Relaxed structures: Pm-3m RbAu(110) on P63/mmc InSe(0001)

6 cells of RbAu(110) on 10 of InSe(0001), with [1-11] along [1-100]; the film is strained by +1.5% and −0.5% in the plane and −0.1% along its normal. The learned potential PET-MAD placed the film on the substrate, for up to three pairs of terminations. DFT then relaxed up to 6 Å on each side of the interface, with the rest of the substrate held and the rest of the film rigid, and the same atoms of each slab alone.

The interface (48 Au, 60 In, 48 Rb and 60 Se atoms), relaxed in r2SCAN+rVV10:
216
Lattice="0 6.9726 0 -20.1282 0 0 0 0 60.48" pbc="T T F"
Se -20.122 2.33 7.567
Se -16.096 2.33 7.567
Se -12.07 2.33 7.567
Se -8.045 2.33 7.567
Se -4.019 2.33 7.567
Se -18.109 5.816 7.567
Se -14.083 5.816 7.567
Se -10.058 5.816 7.567
Se -6.032 5.816 7.567
Se -2.006 5.816 7.567
In -18.11 1.17 8.836
In -14.084 1.17 8.836
In -10.058 1.17 8.836
In -6.033 1.17 8.836
In -2.007 1.17 8.836
In -20.122 4.656 8.836
In -16.097 4.656 8.836
In -12.071 4.656 8.836
In -8.045 4.656 8.836
In -4.02 4.656 8.836
In -18.115 1.162 11.634
In -14.09 1.162 11.634
In -10.064 1.162 11.634
In -6.038 1.162 11.634
In -2.013 1.162 11.634
In -16.102 4.648 11.634
In -12.077 4.648 11.634
In -8.051 4.648 11.634
In -4.026 4.648 11.634
In 0 4.648 11.634
Se -16.102 2.324 12.901
Se -12.077 2.324 12.901
Se -8.051 2.324 12.901
Se -4.026 2.324 12.901
Se 0 2.324 12.901
Se -18.115 5.81 12.901
Se -14.09 5.81 12.901
Se -10.064 5.81 12.901
Se -6.038 5.81 12.901
Se -2.013 5.81 12.901
Se -18.115 1.162 16.03
Se -14.09 1.162 16.03
Se -10.064 1.162 16.03
Se -6.038 1.162 16.03
Se -2.013 1.162 16.03
Se -16.102 4.648 16.03
Se -12.077 4.648 16.03
Se -8.051 4.648 16.03
Se -4.026 4.648 16.03
Se 0 4.648 16.03
In -16.102 2.324 17.298
In -12.077 2.324 17.298
In -8.051 2.324 17.298
In -4.026 2.324 17.298
In 0 2.324 17.298
In -18.115 5.81 17.298
In -14.09 5.81 17.298
In -10.064 5.81 17.298
In -6.038 5.81 17.298
In -2.013 5.81 17.298
In -16.102 2.324 20.089
In -12.077 2.324 20.089
In -8.051 2.324 20.089
In -4.026 2.324 20.089
In 0 2.324 20.089
In -18.115 5.81 20.089
In -14.09 5.81 20.089
In -10.064 5.81 20.089
In -6.038 5.81 20.089
In -2.013 5.81 20.089
Se -18.115 1.162 21.357
Se -14.09 1.162 21.357
Se -10.064 1.162 21.357
Se -6.038 1.162 21.357
Se -2.013 1.162 21.357
Se -16.102 4.648 21.357
Se -12.077 4.648 21.357
Se -8.051 4.648 21.357
Se -4.026 4.648 21.357
Se 0 4.648 21.357
Se -16.102 2.324 24.486
Se -12.077 2.324 24.486
Se -8.051 2.324 24.486
Se -4.026 2.324 24.486
Se 0 2.324 24.486
Se -18.115 5.81 24.486
Se -14.09 5.81 24.486
Se -10.064 5.81 24.486
Se -6.038 5.81 24.486
Se -2.013 5.81 24.486
In -14.092 1.157 25.749
In -2.008 1.164 25.74
In -16.097 4.652 25.745
In -8.056 4.651 25.738
In -18.112 1.164 25.763
In -10.065 1.167 25.754
In -6.046 1.16 25.757
In -12.075 4.644 25.77
In -0.001 4.642 25.753
In -4.027 4.655 25.753
In -14.066 1.119 28.533
In -1.953 1.142 28.519
In -10.045 1.181 28.55
In -8.017 4.619 28.509
In -0.015 4.616 28.544
In -16.041 4.655 28.527
In -4.04 4.677 28.547
In -18.146 1.192 28.56
In -6.089 1.153 28.552
In -12.11 4.659 28.575
Se -4.01 2.308 29.724
Se -16.091 2.324 29.79
Se -12.083 2.31 29.839
Se -18.108 5.803 29.753
Se -10.037 5.802 29.787
Se -6.045 5.809 29.847
Se -2.011 5.804 29.821
Se -8.053 2.337 29.884
Se -0.003 2.323 29.889
Se -14.089 5.811 29.922
Rb -11.216 0.209 32.883
Rb -1.045 0.256 32.907
Au -17.749 1.185 32.878
Rb -14.464 2.602 32.918
Au -11.126 3.709 32.923
Au -1.185 3.744 32.897
Rb -7.818 4.793 32.86
Au -4.395 5.983 32.905
Au -7.835 1.272 32.958
Rb -17.911 4.674 32.994
Au -14.654 6.107 32.987
Rb -4.494 2.495 33.079
Au -12.883 1.344 35.732
Rb -19.545 2.483 35.73
Au -19.591 5.971 35.749
Au -9.484 5.979 35.689
Rb -6.139 0.15 35.762
Rb -16.236 0.187 35.801
Au -2.746 1.326 35.779
Rb -9.521 2.487 35.757
Au -16.163 3.67 35.773
Au -6.209 3.659 35.78
Rb -12.835 4.846 35.755
Rb -2.795 4.828 35.766
Rb -11.181 0.17 38.591
Rb -1.117 0.17 38.591
Au -17.89 1.332 38.591
Au -7.826 1.332 38.591
Rb -14.535 2.494 38.591
Rb -4.471 2.494 38.591
Au -11.181 3.657 38.591
Au -1.117 3.657 38.591
Rb -17.89 4.819 38.591
Rb -7.826 4.819 38.591
Au -14.535 5.981 38.591
Au -4.471 5.981 38.591
Rb -16.213 0.17 41.449
Rb -6.149 0.17 41.449
Au -12.858 1.332 41.449
Au -2.794 1.332 41.449
Rb -19.567 2.494 41.449
Rb -9.503 2.494 41.449
Au -16.213 3.657 41.449
Au -6.149 3.657 41.449
Rb -12.858 4.819 41.449
Rb -2.794 4.819 41.449
Au -19.567 5.981 41.449
Au -9.503 5.981 41.449
Rb -11.181 0.17 44.307
Rb -1.117 0.17 44.307
Au -17.89 1.332 44.307
Au -7.826 1.332 44.307
Rb -14.535 2.494 44.307
Rb -4.471 2.494 44.307
Au -11.181 3.657 44.307
Au -1.117 3.657 44.307
Rb -17.89 4.819 44.307
Rb -7.826 4.819 44.307
Au -14.535 5.981 44.307
Au -4.471 5.981 44.307
Rb -16.213 0.17 47.166
Rb -6.149 0.17 47.166
Au -12.858 1.332 47.166
Au -2.794 1.332 47.166
Rb -19.567 2.494 47.166
Rb -9.503 2.494 47.166
Au -16.213 3.657 47.166
Au -6.149 3.657 47.166
Rb -12.858 4.819 47.166
Rb -2.794 4.819 47.166
Au -19.567 5.981 47.166
Au -9.503 5.981 47.166
Rb -11.178 0.177 49.962
Rb -1.114 0.177 49.962
Au -17.884 1.345 50.043
Au -7.82 1.345 50.043
Rb -14.533 2.501 49.962
Rb -4.469 2.501 49.962
Au -11.175 3.669 50.043
Au -1.111 3.669 50.043
Rb -17.887 4.825 49.962
Rb -7.823 4.825 49.962
Au -14.53 5.993 50.043
Au -4.466 5.993 50.043
Au -12.852 1.347 52.701
Au -2.788 1.347 52.701
Au -16.207 3.672 52.701
Au -6.143 3.672 52.701
Au -19.562 5.996 52.701
Au -9.498 5.996 52.701
Rb -16.207 0.181 52.89
Rb -6.143 0.181 52.89
Rb -19.561 2.505 52.89
Rb -9.497 2.505 52.89
Rb -12.852 4.83 52.89
Rb -2.788 4.83 52.89

The strained slab of Pm-3m RbAu(110) alone (48 Au and 48 Rb atoms), relaxed in r2SCAN+rVV10:
96
Lattice="0 6.9726 0 -20.1282 0 0 0 0 33.6" pbc="T T F"
Rb -11.178 0.165 6.789
Rb -1.114 0.165 6.789
Rb -14.532 2.489 6.789
Rb -4.468 2.489 6.789
Rb -17.887 4.813 6.789
Rb -7.823 4.813 6.789
Au -17.887 1.331 6.977
Au -7.823 1.331 6.977
Au -11.178 3.655 6.977
Au -1.114 3.655 6.977
Au -14.533 5.979 6.977
Au -4.468 5.979 6.977
Au -12.859 1.324 9.635
Au -2.795 1.324 9.635
Au -16.214 3.648 9.635
Au -6.15 3.648 9.635
Au -19.568 5.972 9.635
Au -9.504 5.972 9.635
Rb -16.215 0.158 9.715
Rb -6.151 0.158 9.715
Rb -19.57 2.482 9.715
Rb -9.505 2.482 9.715
Rb -12.86 4.806 9.715
Rb -2.796 4.806 9.715
Rb -11.185 0.153 12.513
Rb -1.121 0.153 12.513
Au -17.894 1.315 12.513
Au -7.83 1.315 12.513
Rb -14.539 2.478 12.513
Rb -4.475 2.478 12.513
Au -11.185 3.64 12.513
Au -1.121 3.64 12.513
Rb -17.894 4.802 12.513
Rb -7.83 4.802 12.513
Au -14.539 5.964 12.513
Au -4.475 5.964 12.513
Rb -16.217 0.153 15.371
Rb -6.153 0.153 15.371
Au -12.862 1.315 15.371
Au -2.798 1.315 15.371
Rb -19.571 2.478 15.371
Rb -9.507 2.478 15.371
Au -16.217 3.64 15.371
Au -6.153 3.64 15.371
Rb -12.862 4.802 15.371
Rb -2.798 4.802 15.371
Au -19.571 5.964 15.371
Au -9.507 5.964 15.371
Rb -11.185 0.153 18.229
Rb -1.121 0.153 18.229
Au -17.894 1.315 18.229
Au -7.83 1.315 18.229
Rb -14.539 2.478 18.229
Rb -4.475 2.478 18.229
Au -11.185 3.64 18.229
Au -1.121 3.64 18.229
Rb -17.894 4.802 18.229
Rb -7.83 4.802 18.229
Au -14.539 5.964 18.229
Au -4.475 5.964 18.229
Rb -16.217 0.153 21.087
Rb -6.153 0.153 21.087
Au -12.862 1.315 21.087
Au -2.798 1.315 21.087
Rb -19.571 2.478 21.087
Rb -9.507 2.478 21.087
Au -16.217 3.64 21.087
Au -6.153 3.64 21.087
Rb -12.862 4.802 21.087
Rb -2.798 4.802 21.087
Au -19.571 5.964 21.087
Au -9.507 5.964 21.087
Rb -11.182 0.16 23.884
Rb -1.118 0.16 23.884
Rb -14.537 2.484 23.884
Rb -4.473 2.484 23.884
Rb -17.891 4.808 23.884
Rb -7.827 4.808 23.884
Au -17.888 1.328 23.965
Au -7.824 1.328 23.965
Au -11.179 3.652 23.965
Au -1.115 3.652 23.965
Au -14.534 5.976 23.965
Au -4.47 5.976 23.965
Au -12.856 1.33 26.623
Au -2.792 1.33 26.623
Au -16.211 3.655 26.623
Au -6.147 3.655 26.623
Au -19.566 5.979 26.623
Au -9.501 5.979 26.623
Rb -16.21 0.164 26.811
Rb -6.147 0.164 26.811
Rb -19.565 2.488 26.811
Rb -9.501 2.488 26.811
Rb -12.856 4.813 26.811
Rb -2.792 4.813 26.811
